Relaxed structures from a DFT study of Al substituting for Si at the (110) twin boundary in MnP-type NiSi

They can include metastable forms and reference structures, such as a clean host or a free molecule. Learned potentials proposed many of the starting structures, and made any amorphous part.

A slab (AlNi72Si71), relaxed in r2SCAN with the first 24 atoms held:
144
Lattice="5.5689 6.1081 0 -5.5689 6.1081 0 0 0 37.12" pbc="T T F"
Si -1.821 2.359 17.306
Si -1.821 8.467 17.306
Ni 0.339 1.717 17.931
Ni -2.386 4.613 17.909
Ni 3.183 4.613 17.909
Ni 0.339 7.825 17.931
Si 1.032 3.9 18.268
Si 1.032 10.008 18.268
Si -3.737 6.305 18.835
Si 1.832 6.305 18.835
Ni -0.304 5.476 19.248
Ni -3.089 8.527 19.225
Ni 2.48 8.527 19.225
Ni -0.304 11.584 19.248
Si -0.96 3.261 19.644
Si -0.96 9.369 19.644
Si -1.754 6.962 20.218
Si 3.815 6.962 20.218
Ni -2.452 4.786 20.535
Ni 3.117 4.786 20.535
Ni 0.395 1.574 20.56
Ni 0.395 7.682 20.56
Si -4.607 5.432 21.175
Si 0.962 5.431 21.175
Si -1.679 5.716 6.492
Si 3.89 5.715 6.491
Ni 0.267 0.666 6.888
Ni -2.467 3.628 6.943
Ni 3.102 3.628 6.943
Ni 0.266 6.774 6.889
Si 0.972 2.784 7.089
Si 0.972 8.892 7.089
Si -3.855 5.219 7.543
Si 1.714 5.219 7.543
Ni -3.098 7.356 8.021
Ni 2.471 7.356 8.021
Ni -0.347 4.449 8.071
Ni -0.348 10.557 8.071
Si -0.967 6.74 8.692
Si 4.602 6.74 8.692
Si -1.86 2.969 8.978
Si -1.86 9.077 8.978
Ni 0.36 2.3 9.463
Ni -2.452 5.244 9.476
Ni 3.116 5.244 9.476
Ni 0.36 8.409 9.464
Si 0.934 4.536 9.973
Si 0.935 10.644 9.973
Si -3.681 6.993 10.336
Si 1.888 6.993 10.336
Ni 2.449 3.13 10.918
Ni -0.332 6.241 10.873
Ni 5.237 6.241 10.873
Ni 2.45 9.238 10.918
Si -0.926 2.394 11.378
Si -0.927 8.502 11.379
Si -1.858 4.844 11.763
Si 3.712 4.844 11.763
Ni 0.348 4.104 12.251
Ni -2.438 7.095 12.316
Ni 3.131 7.095 12.316
Ni 0.348 10.212 12.251
Si -4.627 6.37 12.77
Si 0.942 6.37 12.77
Si 1.856 2.697 13.177
Si 1.856 8.805 13.176
Ni -0.329 1.974 13.664
Ni -3.116 4.958 13.698
Ni 2.453 4.958 13.698
Ni -0.329 8.082 13.665
Si -0.924 4.232 14.152
Si -0.924 10.34 14.151
Si -1.835 6.657 14.597
Si 3.734 6.657 14.596
Ni -5.215 5.936 15.037
Ni 0.353 5.936 15.037
Ni -2.43 2.81 15.074
Ni -2.431 8.919 15.074
Si 0.942 2.056 15.608
Si 0.942 8.164 15.608
Si -3.677 4.532 15.966
Si 1.892 4.533 15.966
Ni -0.319 3.791 16.381
Ni -0.319 9.899 16.379
Ni -3.122 6.759 16.514
Ni 2.447 6.76 16.513
Si -0.886 6.076 17
Si 4.683 6.076 16.999
Si 1.899 3.034 21.475
Si 1.895 9.145 21.466
Ni -0.335 3.719 21.97
Ni -0.347 9.833 21.953
Ni -3.103 6.86 22.117
Ni 2.461 6.866 22.101
Si -0.896 1.492 22.503
Si -0.894 7.608 22.512
Si -1.828 5.13 22.86
Si 3.719 5.129 22.866
Ni -2.434 2.901 23.431
Ni -5.213 5.885 23.396
Ni 0.352 5.887 23.404
Ni -2.437 9.012 23.44
Si 0.958 3.637 23.886
Si 0.948 9.732 23.856
Si 1.839 7.318 24.328
Si -3.703 7.309 24.353
Ni -0.324 1.943 24.747
Ni -3.105 5.054 24.77
Ni 2.446 5.065 24.811
Ni -0.344 8.047 24.768
Si 4.615 5.793 25.278
Si -0.894 5.801 25.353
Si -1.815 3.368 25.68
Si -1.891 9.435 25.718
Ni 0.311 10.171 26.095
Ni 0.385 4.09 26.182
Ni 3.132 7.22 26.195
Ni -2.424 7.182 26.269
Si 0.924 1.827 26.697
Si 0.934 7.942 26.713
Si -3.801 5.493 26.984
Si 1.92 5.479 27.166
Ni 5.19 6.183 27.527
Ni 2.46 9.378 27.548
Ni -0.252 6.229 27.637
Ni 2.457 3.223 27.656
Si -0.937 10.069 28.045
Si -0.947 4.015 28.061
Si 3.692 7.589 28.47
Si -1.722 7.664 28.569
Ni -2.499 5.533 28.736
Ni 0.225 2.232 28.849
Ni 0.417 8.444 28.935
Ni 3.165 5.368 29.077
Si -4.58 6.237 29.418
Si 1.181 6.354 29.579
Si 1.915 10.035 29.832
Al 1.379 3.892 30.085
Ni -0.605 5.153 30.055
Ni -3.264 7.832 30.088
Ni -0.183 10.656 30.087
Ni 2.534 7.974 30.275
Si -1.169 3.083 30.545
Si -1.781 9.328 30.55

A slab (AlNi72Si71), relaxed in r2SCAN with the first 24 atoms held:
144
Lattice="5.5689 6.1081 0 -5.5689 6.1081 0 0 0 37.12" pbc="T T F"
Si -1.821 2.359 17.306
Si -1.821 8.467 17.306
Ni 0.339 1.717 17.931
Ni -2.386 4.613 17.909
Ni 3.183 4.613 17.909
Ni 0.339 7.825 17.931
Si 1.032 3.9 18.268
Si 1.032 10.008 18.268
Si -3.737 6.305 18.835
Si 1.832 6.305 18.835
Ni -0.304 5.476 19.248
Ni -3.089 8.527 19.225
Ni 2.48 8.527 19.225
Ni -0.304 11.584 19.248
Si -0.96 3.261 19.644
Si -0.96 9.369 19.644
Si -1.754 6.962 20.218
Si 3.815 6.962 20.218
Ni -2.452 4.786 20.535
Ni 3.117 4.786 20.535
Ni 0.395 1.574 20.56
Ni 0.395 7.682 20.56
Si -4.607 5.432 21.175
Si 0.962 5.431 21.175
Si -1.678 5.722 6.491
Si 3.89 5.722 6.492
Ni 0.267 0.672 6.889
Ni -2.466 3.634 6.943
Ni 3.102 3.634 6.943
Ni 0.267 6.781 6.889
Si 0.972 2.79 7.089
Si 0.972 8.898 7.089
Si -3.855 5.225 7.543
Si 1.714 5.225 7.543
Ni -3.097 7.362 8.02
Ni 2.472 7.362 8.02
Ni -0.347 4.455 8.071
Ni -0.347 10.563 8.071
Si -0.967 6.746 8.692
Si 4.602 6.746 8.692
Si -1.86 2.975 8.978
Si -1.859 9.083 8.978
Ni 0.361 2.306 9.464
Ni -2.452 5.249 9.476
Ni 3.117 5.25 9.476
Ni 0.361 8.414 9.463
Si 0.935 4.541 9.973
Si 0.935 10.649 9.973
Si -3.681 6.998 10.336
Si 1.888 6.998 10.336
Ni 2.45 3.135 10.918
Ni -0.332 6.246 10.873
Ni 5.237 6.246 10.873
Ni 2.45 9.243 10.918
Si -0.927 2.399 11.379
Si -0.926 8.507 11.378
Si -1.857 4.849 11.763
Si 3.712 4.848 11.763
Ni 0.348 4.108 12.251
Ni -2.438 7.099 12.316
Ni 3.131 7.099 12.316
Ni 0.348 10.216 12.251
Si -4.627 6.374 12.771
Si 0.942 6.373 12.77
Si 1.856 2.701 13.176
Si 1.856 8.809 13.177
Ni -0.329 1.977 13.665
Ni -3.115 4.961 13.698
Ni 2.454 4.961 13.698
Ni -0.329 8.085 13.664
Si -0.924 4.235 14.151
Si -0.924 10.343 14.152
Si -1.835 6.66 14.596
Si 3.734 6.66 14.597
Ni -5.215 5.938 15.037
Ni 0.354 5.938 15.037
Ni -2.43 2.813 15.074
Ni -2.43 8.921 15.074
Si 0.942 2.058 15.608
Si 0.942 8.166 15.607
Si -3.678 4.534 15.966
Si 1.891 4.534 15.966
Ni -0.319 3.792 16.379
Ni -0.319 9.9 16.381
Ni -3.122 6.76 16.513
Ni 2.447 6.76 16.514
Si -0.886 6.076 16.999
Si 4.682 6.077 17
Si 1.897 3.036 21.468
Si 1.899 9.142 21.473
Ni -0.346 3.723 21.952
Ni -0.337 9.829 21.966
Ni -3.108 6.864 22.106
Ni 2.467 6.859 22.117
Si -0.892 1.5 22.514
Si -0.896 7.6 22.5
Si -1.843 5.13 22.863
Si 3.739 5.13 22.861
Ni -2.435 2.905 23.439
Ni -5.217 5.887 23.408
Ni 0.355 5.886 23.398
Ni -2.436 9.01 23.432
Si 0.949 3.626 23.858
Si 0.959 9.744 23.877
Si -3.724 7.319 24.334
Si 1.868 7.311 24.349
Ni -0.33 8.055 24.739
Ni -0.34 1.939 24.773
Ni -3.117 5.066 24.802
Ni 2.459 5.062 24.772
Si -0.946 5.799 25.289
Si 4.657 5.801 25.343
Si -1.887 3.329 25.715
Si -1.838 9.468 25.688
Ni 0.323 4.071 26.1
Ni -2.434 7.215 26.208
Ni 0.37 10.197 26.154
Ni 3.141 7.184 26.279
Si 0.936 1.836 26.717
Si 0.925 7.923 26.667
Si 1.795 5.479 27.022
Si -3.667 5.48 27.125
Ni -0.365 6.178 27.549
Ni 2.457 3.255 27.588
Ni 5.29 6.232 27.624
Ni 2.446 9.335 27.651
Si -0.936 3.954 28.029
Si -0.968 10.112 28.035
Si -1.848 7.578 28.52
Si 3.826 7.667 28.609
Ni 3.093 5.52 28.805
Ni 0.283 8.382 28.794
Ni 0.396 2.341 28.917
Ni -2.436 5.327 29.062
Si 1.01 6.247 29.437
Si -4.409 6.337 29.496
Si 1.913 3.896 29.9
Si 1.408 9.988 29.952
Ni -0.498 11.157 30.016
Ni -0.197 4.564 30.065
Ni 2.256 7.908 30.126
Ni -3.112 7.904 30.27
Si -1.843 3.32 30.597
Al -1.15 9.048 30.661

A slab (AlNi72Si71), relaxed in r2SCAN with the first 24 atoms held:
144
Lattice="5.5689 6.1081 0 -5.5689 6.1081 0 0 0 37.12" pbc="T T F"
Si -1.821 2.359 17.306
Si -1.821 8.467 17.306
Ni 0.339 1.717 17.931
Ni -2.386 4.613 17.909
Ni 3.183 4.613 17.909
Ni 0.339 7.825 17.931
Si 1.032 3.9 18.268
Si 1.032 10.008 18.268
Si -3.737 6.305 18.835
Si 1.832 6.305 18.835
Ni -0.304 5.476 19.248
Ni -3.089 8.527 19.225
Ni 2.48 8.527 19.225
Ni -0.304 11.584 19.248
Si -0.96 3.261 19.644
Si -0.96 9.369 19.644
Si -1.754 6.962 20.218
Si 3.815 6.962 20.218
Ni -2.452 4.786 20.535
Ni 3.117 4.786 20.535
Ni 0.395 1.574 20.56
Ni 0.395 7.682 20.56
Si -4.607 5.432 21.175
Si 0.962 5.431 21.175
Si -1.679 5.716 6.491
Si 3.89 5.716 6.491
Ni 0.267 0.667 6.888
Ni -2.467 3.628 6.942
Ni 3.102 3.628 6.942
Ni 0.267 6.775 6.888
Si 0.972 2.784 7.088
Si 0.972 8.892 7.088
Si -3.855 5.219 7.542
Si 1.714 5.219 7.542
Ni -3.097 7.356 8.02
Ni 2.472 7.356 8.02
Ni -0.347 4.449 8.071
Ni -0.347 10.557 8.071
Si -0.967 6.741 8.691
Si 4.602 6.741 8.692
Si -1.86 2.97 8.978
Si -1.86 9.078 8.978
Ni 0.361 2.301 9.463
Ni -2.452 5.245 9.475
Ni 3.117 5.245 9.476
Ni 0.361 8.409 9.463
Si 0.935 4.537 9.973
Si 0.934 10.645 9.973
Si -3.681 6.994 10.335
Si 1.888 6.994 10.335
Ni 2.45 3.13 10.918
Ni -0.332 6.242 10.872
Ni 5.237 6.242 10.872
Ni 2.45 9.239 10.918
Si -0.926 2.395 11.378
Si -0.926 8.503 11.378
Si -1.857 4.845 11.762
Si 3.712 4.845 11.763
Ni 0.348 4.105 12.251
Ni -2.438 7.095 12.316
Ni 3.131 7.095 12.316
Ni 0.348 10.213 12.251
Si -4.627 6.371 12.77
Si 0.942 6.37 12.77
Si 1.856 2.698 13.176
Si 1.856 8.806 13.176
Ni -0.329 1.975 13.664
Ni -3.115 4.959 13.697
Ni 2.454 4.959 13.698
Ni -0.329 8.083 13.664
Si -0.923 4.233 14.151
Si -0.924 10.341 14.151
Si -1.835 6.658 14.596
Si 3.734 6.658 14.596
Ni -5.216 5.937 15.037
Ni 0.353 5.937 15.037
Ni -2.43 2.812 15.074
Ni -2.43 8.919 15.075
Si 0.942 2.056 15.608
Si 0.942 8.165 15.607
Si -3.677 4.533 15.965
Si 1.891 4.533 15.966
Ni -0.319 3.791 16.38
Ni -0.319 9.899 16.38
Ni -3.122 6.759 16.513
Ni 2.447 6.759 16.513
Si -0.887 6.077 17
Si 4.683 6.076 16.999
Si 1.899 3.034 21.474
Si 1.895 9.146 21.476
Ni -0.34 3.721 21.955
Ni -0.342 9.834 21.967
Ni -3.106 6.864 22.108
Ni 2.46 6.867 22.105
Si -0.9 1.495 22.505
Si -0.893 7.615 22.517
Si -1.839 5.128 22.847
Si 3.722 5.132 22.871
Ni -2.438 2.906 23.442
Ni -5.218 5.88 23.403
Ni 0.357 5.893 23.388
Ni -2.434 9.014 23.449
Si 0.96 3.637 23.861
Si 0.942 9.736 23.885
Si -3.722 7.314 24.328
Si 1.832 7.326 24.33
Ni -0.331 1.942 24.746
Ni -3.111 5.06 24.777
Ni 2.456 5.064 24.812
Ni -0.34 8.054 24.794
Si -0.935 5.782 25.259
Si 4.644 5.796 25.315
Si -1.837 3.358 25.713
Si -1.878 9.459 25.731
Ni 0.366 4.079 26.106
Ni -2.427 7.204 26.209
Ni 3.135 7.207 26.182
Ni 0.341 10.202 26.163
Si 0.941 1.802 26.681
Si 0.932 7.967 26.769
Si -3.657 5.469 27.079
Si 1.848 5.502 27.132
Ni -0.342 6.222 27.458
Ni 5.266 6.157 27.598
Ni 2.467 9.377 27.624
Ni 2.419 3.236 27.663
Si -0.838 4.001 28.06
Si -0.995 10.103 28.068
Si 3.665 7.613 28.364
Si -1.725 7.637 28.504
Ni 0.306 2.126 28.855
Ni -2.307 5.459 28.939
Ni 0.343 8.546 29.014
Ni 3.03 5.354 29.091
Si -4.379 6.177 29.463
Al 0.683 6.164 29.622
Si 1.435 3.746 29.918
Ni -1.43 3.247 30.089
Ni -3.179 7.873 30.131
Si 1.922 9.919 30.064
Ni -0.275 10.847 30.135
Ni 2.39 7.679 30.157
Si 4.481 6.862 30.529
Si -1.541 9.179 30.585

A slab (AlNi72Si71), relaxed in r2SCAN with the first 24 atoms held:
144
Lattice="5.5689 6.1081 0 -5.5689 6.1081 0 0 0 37.12" pbc="T T F"
Si -1.821 2.359 17.306
Si -1.821 8.467 17.306
Ni 0.339 1.717 17.931
Ni -2.386 4.613 17.909
Ni 3.183 4.613 17.909
Ni 0.339 7.825 17.931
Si 1.032 3.9 18.268
Si 1.032 10.008 18.268
Si -3.737 6.305 18.835
Si 1.832 6.305 18.835
Ni -0.304 5.476 19.248
Ni -3.089 8.527 19.225
Ni 2.48 8.527 19.225
Ni -0.304 11.584 19.248
Si -0.96 3.261 19.644
Si -0.96 9.369 19.644
Si -1.754 6.962 20.218
Si 3.815 6.962 20.218
Ni -2.452 4.786 20.535
Ni 3.117 4.786 20.535
Ni 0.395 1.574 20.56
Ni 0.395 7.682 20.56
Si -4.607 5.432 21.175
Si 0.962 5.431 21.175
Al 3.869 5.781 6.337
Si -1.679 5.717 6.51
Ni 0.313 0.701 6.9
Ni -2.475 3.622 6.948
Ni 3.098 3.587 6.925
Ni 0.285 6.761 6.881
Si 0.977 2.796 7.093
Si 0.945 8.896 7.106
Si 1.736 5.203 7.536
Si -3.855 5.223 7.55
Ni -3.075 7.357 8.042
Ni -0.343 4.458 8.083
Ni 2.439 7.388 8.07
Ni -0.345 10.574 8.07
Si 4.591 6.744 8.654
Si -0.948 6.758 8.691
Si -1.852 2.979 8.986
Si -1.852 9.1 8.976
Ni 0.36 2.298 9.456
Ni -2.441 5.253 9.482
Ni 3.113 5.257 9.478
Ni 0.363 8.428 9.486
Si 0.938 4.538 9.977
Si 0.94 10.659 9.97
Si -3.682 6.998 10.336
Si 1.881 6.997 10.351
Ni 2.448 3.134 10.921
Ni -0.329 6.242 10.874
Ni 5.235 6.248 10.867
Ni 2.453 9.246 10.92
Si -0.92 2.396 11.376
Si -0.933 8.505 11.383
Si -1.852 4.847 11.764
Si 3.713 4.849 11.759
Ni 0.348 10.213 12.248
Ni 0.349 4.107 12.258
Ni -2.439 7.096 12.319
Ni 3.134 7.098 12.318
Si -4.629 6.368 12.768
Si 0.943 6.373 12.772
Si 1.856 2.697 13.177
Si 1.854 8.804 13.176
Ni -0.329 1.972 13.663
Ni -3.117 4.956 13.693
Ni 2.454 4.958 13.696
Ni -0.33 8.084 13.669
Si -0.924 10.342 14.148
Si -0.926 4.231 14.153
Si -1.838 6.656 14.596
Si 3.734 6.656 14.598
Ni -5.215 5.935 15.037
Ni 0.352 5.935 15.037
Ni -2.43 2.809 15.074
Ni -2.431 8.918 15.074
Si 0.941 2.055 15.607
Si 0.942 8.163 15.61
Si -3.676 4.533 15.964
Si 1.892 4.532 15.965
Ni -0.319 3.791 16.381
Ni -0.318 9.898 16.378
Ni -3.122 6.76 16.515
Ni 2.448 6.759 16.515
Si -0.887 6.076 16.999
Si 4.683 6.076 16.999
Si 1.897 3.034 21.468
Si 1.897 9.143 21.468
Ni -0.342 3.723 21.957
Ni -0.342 9.832 21.956
Ni -3.105 6.86 22.112
Ni 2.463 6.86 22.112
Si -0.892 1.495 22.507
Si -0.891 7.603 22.507
Si -1.838 5.129 22.864
Si 3.731 5.129 22.864
Ni -2.435 2.901 23.431
Ni -5.216 5.883 23.407
Ni 0.353 5.883 23.408
Ni -2.435 9.009 23.431
Si 0.954 3.628 23.864
Si 0.954 9.736 23.864
Si -3.719 7.315 24.341
Si 1.851 7.315 24.341
Ni -0.333 1.936 24.758
Ni -3.113 5.062 24.791
Ni 2.456 5.062 24.791
Ni -0.333 8.044 24.758
Si -0.927 5.799 25.324
Si 4.643 5.799 25.324
Si -1.86 3.339 25.686
Si -1.86 9.448 25.685
Ni 0.35 4.076 26.117
Ni 0.35 10.184 26.117
Ni -2.436 7.199 26.231
Ni 3.133 7.199 26.232
Si 0.909 1.816 26.721
Si 0.909 7.925 26.722
Si -3.726 5.486 27.082
Si 1.842 5.487 27.081
Ni 2.439 3.238 27.599
Ni -0.316 6.191 27.612
Ni 5.253 6.191 27.612
Ni 2.44 9.346 27.6
Si -0.971 3.975 27.994
Si -0.971 10.083 27.993
Si -1.796 7.627 28.52
Si 3.774 7.627 28.521
Ni 0.311 2.348 28.911
Ni -2.43 5.445 28.913
Ni 3.139 5.445 28.911
Ni 0.31 8.457 28.911
Si -4.501 6.296 29.512
Si 1.067 6.296 29.512
Si 1.751 3.905 29.875
Si 1.749 10.013 29.876
Ni -0.296 4.685 30.008
Ni -0.298 10.794 30.008
Ni -3.199 7.905 30.161
Ni 2.37 7.905 30.16
Si -1.512 3.047 30.623
Si -1.51 9.153 30.623

A slab (AlNi72Si71), relaxed in r2SCAN with the first 24 atoms held:
144
Lattice="5.5689 6.1081 0 -5.5689 6.1081 0 0 0 37.12" pbc="T T F"
Si -1.821 2.359 17.306
Si -1.821 8.467 17.306
Ni 0.339 1.717 17.931
Ni -2.386 4.613 17.909
Ni 3.183 4.613 17.909
Ni 0.339 7.825 17.931
Si 1.032 3.9 18.268
Si 1.032 10.008 18.268
Si -3.737 6.305 18.835
Si 1.832 6.305 18.835
Ni -0.304 5.476 19.248
Ni -3.089 8.527 19.225
Ni 2.48 8.527 19.225
Ni -0.304 11.584 19.248
Si -0.96 3.261 19.644
Si -0.96 9.369 19.644
Si -1.754 6.962 20.218
Si 3.815 6.962 20.218
Ni -2.452 4.786 20.535
Ni 3.117 4.786 20.535
Ni 0.395 1.574 20.56
Ni 0.395 7.682 20.56
Si -4.607 5.432 21.175
Si 0.962 5.431 21.175
Si -1.678 5.713 6.49
Si 3.891 5.713 6.49
Ni 0.268 0.663 6.887
Ni -2.466 3.625 6.942
Ni 3.103 3.625 6.942
Ni 0.268 6.772 6.887
Si 0.972 2.781 7.088
Si 0.973 8.889 7.088
Si -3.854 5.216 7.542
Si 1.715 5.216 7.542
Ni -3.096 7.354 8.02
Ni 2.473 7.354 8.019
Ni -0.346 4.446 8.07
Ni -0.346 10.554 8.07
Si -0.966 6.738 8.691
Si 4.603 6.738 8.691
Si -1.859 2.967 8.977
Si -1.859 9.075 8.977
Ni 0.361 2.298 9.463
Ni -2.451 5.242 9.475
Ni 3.118 5.242 9.475
Ni 0.361 8.406 9.463
Si 0.936 4.534 9.972
Si 0.935 10.642 9.973
Si -3.68 6.991 10.335
Si 1.889 6.991 10.335
Ni 2.451 3.128 10.917
Ni -0.331 6.239 10.872
Ni 5.237 6.239 10.872
Ni 2.45 9.236 10.918
Si -0.926 2.392 11.378
Si -0.925 8.501 11.378
Si -1.857 4.842 11.762
Si 3.712 4.842 11.762
Ni 0.348 4.102 12.25
Ni -2.437 7.093 12.315
Ni 3.132 7.093 12.315
Ni 0.348 10.211 12.25
Si -4.627 6.368 12.77
Si 0.942 6.368 12.77
Si 1.857 2.696 13.176
Si 1.857 8.804 13.176
Ni -0.328 1.973 13.664
Ni -3.115 4.957 13.697
Ni 2.454 4.957 13.697
Ni -0.328 8.081 13.664
Si -0.923 4.231 14.15
Si -0.923 10.339 14.151
Si -1.835 6.656 14.596
Si 3.734 6.656 14.596
Ni -5.215 5.935 15.037
Ni 0.354 5.936 15.037
Ni -2.43 2.81 15.074
Ni -2.43 8.918 15.074
Si 0.942 2.055 15.608
Si 0.942 8.164 15.608
Si -3.677 4.532 15.966
Si 1.892 4.532 15.966
Ni -0.319 3.79 16.379
Ni -0.319 9.899 16.38
Ni -3.121 6.759 16.513
Ni 2.448 6.759 16.513
Si -0.886 6.076 16.999
Si 4.683 6.076 17
Si 1.897 3.036 21.465
Si 1.897 9.143 21.474
Ni -0.345 3.725 21.95
Ni -0.339 9.831 21.965
Ni -3.107 6.863 22.097
Ni 2.464 6.86 22.116
Si -0.896 1.496 22.511
Si -0.889 7.598 22.503
Si -1.843 5.131 22.864
Si 3.731 5.13 22.872
Ni -2.437 2.903 23.437
Ni -5.223 5.882 23.408
Ni 0.359 5.884 23.405
Ni -2.43 9.008 23.425
Si 0.956 3.627 23.851
Si 0.959 9.741 23.877
Si -3.737 7.319 24.311
Si 1.861 7.312 24.361
Ni -0.341 1.942 24.76
Ni -3.116 5.066 24.796
Ni 2.461 5.058 24.796
Ni -0.32 8.048 24.751
Si -0.949 5.8 25.294
Si 4.667 5.821 25.366
Si -1.888 3.331 25.704
Si -1.81 9.471 25.663
Ni 0.315 4.076 26.076
Ni 0.39 10.216 26.148
Ni -2.439 7.229 26.153
Ni 3.131 7.201 26.268
Si 0.951 1.817 26.699
Si 0.861 7.945 26.754
Si 1.76 5.539 27.025
Si -3.616 5.491 27.148
Ni 2.413 3.353 27.476
Ni -0.386 6.174 27.567
Ni 2.451 9.305 27.642
Ni 5.333 6.196 27.661
Si -0.913 3.931 28.002
Si -1.003 10.091 27.988
Al -2.031 7.568 28.577
Si 3.868 7.656 28.578
Ni 3.104 5.53 28.796
Ni 0.451 2.331 28.887
Ni 0.213 8.443 28.95
Ni -2.41 5.23 29.066
Si 0.99 6.29 29.438
Si -4.372 6.312 29.585
Si 1.879 3.926 29.811
Si 1.554 9.976 29.942
Ni -0.201 4.579 30.033
Ni -0.412 10.968 29.975
Ni 2.318 7.882 30.1
Ni -3.241 7.991 30.493
Si -1.739 3.226 30.616
Si -1.397 9.147 30.607

A slab (AlNi72Si71), relaxed in r2SCAN with the first 24 atoms held:
144
Lattice="5.5689 6.1081 0 -5.5689 6.1081 0 0 0 37.12" pbc="T T F"
Si -1.821 2.359 17.306
Si -1.821 8.467 17.306
Ni 0.339 1.717 17.931
Ni -2.386 4.613 17.909
Ni 3.183 4.613 17.909
Ni 0.339 7.825 17.931
Si 1.032 3.9 18.268
Si 1.032 10.008 18.268
Si -3.737 6.305 18.835
Si 1.832 6.305 18.835
Ni -0.304 5.476 19.248
Ni -3.089 8.527 19.225
Ni 2.48 8.527 19.225
Ni -0.304 11.584 19.248
Si -0.96 3.261 19.644
Si -0.96 9.369 19.644
Si -1.754 6.962 20.218
Si 3.815 6.962 20.218
Ni -2.452 4.786 20.535
Ni 3.117 4.786 20.535
Ni 0.395 1.574 20.56
Ni 0.395 7.682 20.56
Si -4.607 5.432 21.175
Si 0.962 5.431 21.175
Si -1.68 5.722 6.492
Si 3.889 5.722 6.492
Ni 0.266 0.673 6.889
Ni -2.468 3.634 6.944
Ni 3.101 3.634 6.944
Ni 0.266 6.78 6.889
Si 0.971 2.79 7.09
Si 0.971 8.898 7.09
Si -3.856 5.225 7.544
Si 1.713 5.225 7.544
Ni -3.098 7.362 8.021
Ni 2.471 7.362 8.021
Ni -0.348 4.455 8.072
Ni -0.348 10.563 8.072
Si -0.968 6.746 8.693
Si 4.601 6.746 8.693
Si -1.861 2.975 8.979
Si -1.861 9.083 8.979
Ni 0.36 2.306 9.464
Ni -2.453 5.25 9.477
Ni 3.116 5.25 9.477
Ni 0.36 8.415 9.464
Si 0.934 4.541 9.974
Si 0.934 10.65 9.974
Si -3.682 6.999 10.337
Si 1.887 6.999 10.336
Ni 2.449 3.135 10.919
Ni -0.333 6.246 10.874
Ni 5.236 6.246 10.873
Ni 2.449 9.243 10.918
Si -0.927 2.399 11.379
Si -0.928 8.507 11.379
Si -1.858 4.848 11.764
Si 3.711 4.848 11.764
Ni 0.347 4.108 12.252
Ni -2.439 7.099 12.317
Ni 3.13 7.099 12.317
Ni 0.347 10.216 12.251
Si -4.627 6.373 12.771
Si 0.942 6.374 12.771
Si 1.855 2.701 13.177
Si 1.855 8.809 13.177
Ni -0.33 1.977 13.664
Ni -3.116 4.961 13.699
Ni 2.453 4.961 13.699
Ni -0.33 8.086 13.665
Si -0.924 4.235 14.152
Si -0.924 10.343 14.151
Si -1.835 6.66 14.597
Si 3.734 6.66 14.596
Ni -5.216 5.938 15.037
Ni 0.353 5.938 15.037
Ni -2.431 2.813 15.074
Ni -2.431 8.921 15.075
Si 0.942 2.057 15.608
Si 0.942 8.166 15.608
Si -3.678 4.534 15.966
Si 1.891 4.534 15.966
Ni -0.319 3.792 16.38
Ni -0.32 9.9 16.379
Ni -3.122 6.76 16.514
Ni 2.447 6.76 16.513
Si -0.887 6.076 17
Si 4.682 6.077 17
Si 1.902 3.032 21.478
Si 1.898 9.142 21.461
Ni -0.35 9.835 21.941
Ni -0.333 3.716 21.965
Ni -3.103 6.857 22.116
Ni 2.461 6.862 22.105
Si -0.889 1.486 22.508
Si -0.892 7.608 22.515
Si -1.824 5.13 22.86
Si 3.719 5.127 22.863
Ni -2.429 2.896 23.423
Ni -5.214 5.879 23.408
Ni 0.353 5.882 23.411
Ni -2.434 9.014 23.446
Si 0.965 9.722 23.822
Si 0.957 3.629 23.882
Si 1.832 7.32 24.339
Si -3.699 7.313 24.351
Ni -0.329 1.937 24.761
Ni -3.097 5.067 24.769
Ni 2.442 5.07 24.804
Ni -0.341 8.043 24.767
Si 4.594 5.793 25.279
Si -0.902 5.806 25.354
Si -1.856 3.352 25.668
Si -1.863 9.454 25.729
Ni 0.355 10.202 25.992
Ni 0.371 4.093 26.151
Ni 3.101 7.214 26.214
Ni -2.418 7.187 26.269
Si 0.949 1.856 26.697
Si 0.865 7.93 26.763
Si -3.802 5.495 27.028
Si 1.945 5.447 27.178
Ni 5.195 6.28 27.467
Ni 2.391 9.357 27.557
Ni 2.47 3.204 27.666
Ni -0.251 6.148 27.676
Si -1.022 3.951 27.981
Al -0.744 10.084 28.074
Si 3.677 7.571 28.501
Si -1.744 7.586 28.556
Ni -2.5 5.449 28.826
Ni 0.23 2.294 28.875
Ni 3.203 5.334 29.117
Ni 0.401 8.303 29.074
Si -4.663 6.178 29.414
Si 1.13 6.196 29.625
Si 1.611 3.802 29.893
Si 1.928 9.901 29.886
Ni -0.42 4.7 29.985
Ni -3.304 7.777 30.076
Ni 2.479 7.775 30.315
Ni -0.107 10.578 30.31
Si -1.71 9.196 30.495
Si -1.309 2.851 30.652
